Relaxed surfaces of Ge2Te3 (P-3)

Miller indices refer to the conventional cell with roughly a = 15.1 Å, c = 7.2 Å. A slab's termination, or an adsorbate's site, needn't be the most stable one. Unless it was free, the lattice is the bulk crystal's, which may come from another functional.

A (0001) slab (32 Ge and 48 Te atoms), relaxed in r2SCAN:
80
Lattice="15.6456 0 0 -7.8228 13.5495 0 0 0 26.6958" pbc="T T F"
Te 9.394 2.611 7.091
Te 5.387 4.108 7.091
Te 8.687 6.83 7.091
Te 5.03 0.028 7.672
Te 13.107 4.342 7.672
Te 5.332 9.18 7.672
Ge 7.823 4.516 7.812
Te 1.103 2.414 7.914
Te -6.283 11.387 7.914
Te 5.18 13.297 7.914
Te 1.218 6.872 8.15
Te -2.48 9.059 8.15
Te 1.263 11.168 8.15
Ge 5.019 2.303 8.911
Ge 11.142 3.195 8.911
Ge 7.308 8.052 8.911
Ge 0 9.033 8.853
Ge -0.729 3.569 9.335
Ge 5.097 11.134 9.335
Ge -4.368 12.397 9.335
Ge 12.141 1.18 9.88
Ge 2.774 2.446 9.88
Ge 8.554 9.924 9.88
Ge 7.823 4.516 10.239
Ge 0.489 5.489 10.227
Ge -3.313 10.382 10.227
Ge 2.825 11.228 10.227
Te 6.667 2.318 10.919
Te 10.305 4.615 10.919
Te 6.497 6.617 10.919
Te 2.713 0.296 11.337
Te 14.032 2.201 11.337
Ge 0 9.033 11.281
Te 6.723 11.052 11.337
Te 2.504 4.445 11.492
Te -5.225 9.159 11.492
Te 2.721 13.495 11.492
Te -0.952 6.744 11.98
Te 2.459 9.353 11.98
Te -1.506 11.002 11.98
Te 9.329 2.547 14.716
Te 5.364 4.197 14.716
Te 8.775 6.806 14.716
Te 5.101 0.054 15.204
Te 13.048 4.391 15.204
Te 5.319 9.104 15.204
Te 1.1 2.498 15.359
Ge 7.823 4.516 15.415
Te -6.21 11.348 15.359
Te 5.11 13.253 15.359
Te 1.326 6.933 15.776
Te -2.482 8.935 15.776
Te 1.156 11.232 15.776
Ge 4.998 2.321 16.469
Ge 11.136 3.168 16.469
Ge 7.334 8.06 16.469
Ge 0 9.033 16.457
Ge -0.731 3.625 16.816
Ge 5.049 11.104 16.816
Ge -4.318 12.37 16.816
Ge 12.191 1.153 17.36
Ge 2.726 2.416 17.36
Ge 8.552 9.981 17.36
Ge 7.823 4.516 17.843
Ge 0.515 5.498 17.785
Ge -3.319 10.355 17.785
Ge 2.804 11.247 17.785
Te 6.56 2.382 18.546
Te 10.303 4.49 18.546
Te 6.605 6.678 18.546
Te 2.642 0.252 18.782
Te 14.106 2.162 18.782
Te 6.72 11.135 18.782
Ge 0 9.033 18.884
Te 2.491 4.37 19.024
Te -5.284 9.207 19.024
Te 2.793 13.522 19.024
Te -0.864 6.719 19.605
Te 2.436 9.441 19.605
Te -1.571 10.939 19.605
